Relaxed surfaces of Ag2ZnSnTe4 (I-4)

Miller indices refer to the conventional cell with roughly a = 6.5 Å, c = 12.8 Å. A slab's termination, or an adsorbate's site, needn't be the most stable one. Unless it was free, the lattice is the bulk crystal's, which may come from another functional.

A (110) slab (6 Ag, 3 Sn, 12 Te and 3 Zn atoms), relaxed in r2SCAN+rVV10 with the first 8 atoms held:
24
Lattice="7.5767 0 0 -2.2904 7.2222 0 0 0 25.6672" pbc="T T F"
Ag 3.788 0 11.749
Te 6.396 0.871 11.675
Sn -1.145 3.611 11.749
Te 1.456 4.473 11.823
Ag 0 0 13.986
Te 2.549 0.999 13.992
Zn 2.643 3.611 13.986
Te 5.105 4.49 13.981
Te 1.42 4.462 6.662
Te 6.522 0.678 7.181
Ag -0.709 3.304 7.872
Sn 1.938 6.697 8.128
Ag 2.422 4.021 9.23
Zn 0.116 0.13 9.489
Te 2.53 1.162 9.513
Te 5.196 4.698 9.505
Te 1.336 4.46 16.094
Sn 3.846 0.007 16.27
Te 6.435 1.004 16.293
Ag 6.129 3.852 16.565
Ag 3.237 3.48 17.782
Zn -1.99 6.814 17.931
Te 2.559 0.853 18.524
Te 5.325 4.596 19.05

A (102) slab (10 Ag, 5 Sn, 20 Te and 5 Zn atoms), relaxed in r2SCAN+rVV10 with the first 8 atoms held:
40
Lattice="6.3286 0 0 0 17.599 0 0 0 23.3551" pbc="T T F"
Te 4.795 4.17 11.597
Ag 3.164 1.972 11.68
Sn 3.164 6.372 11.68
Te 4.69 8.649 11.691
Zn 3.164 10.772 11.68
Te 4.698 12.888 11.675
Ag 3.164 15.171 11.68
Te 4.803 17.379 11.758
Te 4.694 13.316 6.802
Te 5.147 4.355 6.922
Te 5.038 8.77 6.857
Te 4.8 17.401 7.199
Ag 3.698 2.287 7.821
Ag 3.839 6.534 7.842
Sn 3.906 10.947 7.927
Zn 3.5 15.321 7.944
Ag 6.022 12.83 9.209
Zn 6.134 4.271 9.255
Te 1.587 6.303 9.395
Ag 6.176 8.474 9.365
Te 1.535 2.196 9.465
Te 1.661 10.798 9.499
Te 1.48 15.051 9.476
Sn 0.065 17.472 9.455
Te 1.402 1.923 13.818
Te 1.626 10.576 13.824
Te 1.539 6.522 13.946
Te 1.572 15.186 13.926
Zn 6.321 17.234 13.908
Ag 6.215 4.279 14.001
Sn 0.05 12.845 13.965
Ag 5.848 8.654 14.215
Sn 3.607 2.037 15.394
Ag 3.79 10.473 15.531
Ag 3.728 15.011 15.546
Zn 3.536 6.593 15.556
Te 4.943 17.385 16.157
Te 4.678 4.329 16.337
Te 5.053 12.805 16.334
Te 4.915 8.294 16.739

A (102) slab (16 Ag, 8 Sn, 32 Te and 8 Zn atoms), relaxed in r2SCAN+rVV10 with the first 18 atoms held:
64
Lattice="6.3286 0 0 0 17.599 0 0 0 29.9508" pbc="T T F"
Te 4.803 17.379 11.758
Te 1.63 10.694 13.796
Te 1.534 1.813 13.874
Ag 0 4.096 13.879
Ag 0 8.496 13.879
Sn 0 12.896 13.879
Te 1.526 15.173 13.89
Zn 0 17.295 13.879
Te 1.638 6.304 13.957
Te 4.795 17.217 15.994
Sn 3.164 1.82 16.078
Te 4.69 4.097 16.088
Zn 3.164 6.22 16.078
Te 4.698 8.337 16.073
Ag 3.164 10.62 16.078
Ag 3.164 15.02 16.078
Te 4.803 12.828 16.155
Te 1.63 6.142 18.193
Te 5.107 4.356 6.837
Te 5.024 8.759 6.775
Te 4.675 13.315 6.761
Te 4.805 17.411 7.173
Ag 3.683 2.292 7.798
Ag 3.82 6.536 7.79
Sn 3.925 10.933 7.889
Zn 3.497 15.334 7.906
Zn 6.139 4.241 9.144
Ag 6.089 12.816 9.112
Te 1.557 6.315 9.332
Ag 6.096 8.462 9.301
Te 1.662 10.75 9.448
Te 1.485 15.057 9.443
Te 1.53 2.187 9.457
Sn 0.043 17.471 9.451
Te 4.888 4.2 11.509
Sn 3.135 6.341 11.606
Te 4.718 12.845 11.571
Ag 3.172 15.152 11.648
Ag 3.188 2.038 11.654
Te 4.689 8.666 11.66
Zn 3.105 10.768 11.664
Ag 6.306 3.931 18.326
Sn 6.289 8.374 18.328
Te 1.575 14.805 18.333
Ag 0.029 17.08 18.274
Te 1.647 1.736 18.417
Te 1.568 10.631 18.352
Zn 6.292 12.719 18.356
Te 4.562 3.878 20.465
Te 4.77 12.551 20.492
Te 4.735 17.118 20.51
Zn 3.178 1.574 20.557
Ag 3.017 6.218 20.623
Te 4.671 8.469 20.591
Sn 3.162 14.813 20.645
Ag 2.668 10.627 20.892
Sn 0.463 3.994 22.013
Zn 0.352 8.552 22.193
Ag 0.617 12.461 22.196
Ag 0.52 16.942 22.181
Te 1.759 1.722 22.781
Te 1.51 6.294 22.971
Te 1.88 14.779 23.041
Te 1.71 10.253 23.398
